Relaxed crystal structures

Sc5TiN6 (C2/m), relaxed in r2SCANh:
{"group": "C2/m", "cell": {"a": 5.433, "b": 9.408, "c": 5.434, "beta": 109.5}, "sites": [["Sc", "2a", 0, 0, 0], ["Sc", "4g", 0, 0.3338, 0], ["Sc", "4h", 0, 0.1666, 0.5], ["Ti", "2d", 0, 0.5, 0.5], ["N", "4i", 0.2581, 0, 0.7437], ["N", "8j", 0.2429, 0.3384, 0.7439]]}

LuN (Fm-3m), relaxed in r2SCAN:
{"group": "Fm-3m", "cell": {"a": 4.753}, "sites": [["Lu", "4a", 0, 0, 0], ["N", "4b", 0.5, 0.5, 0.5]]}
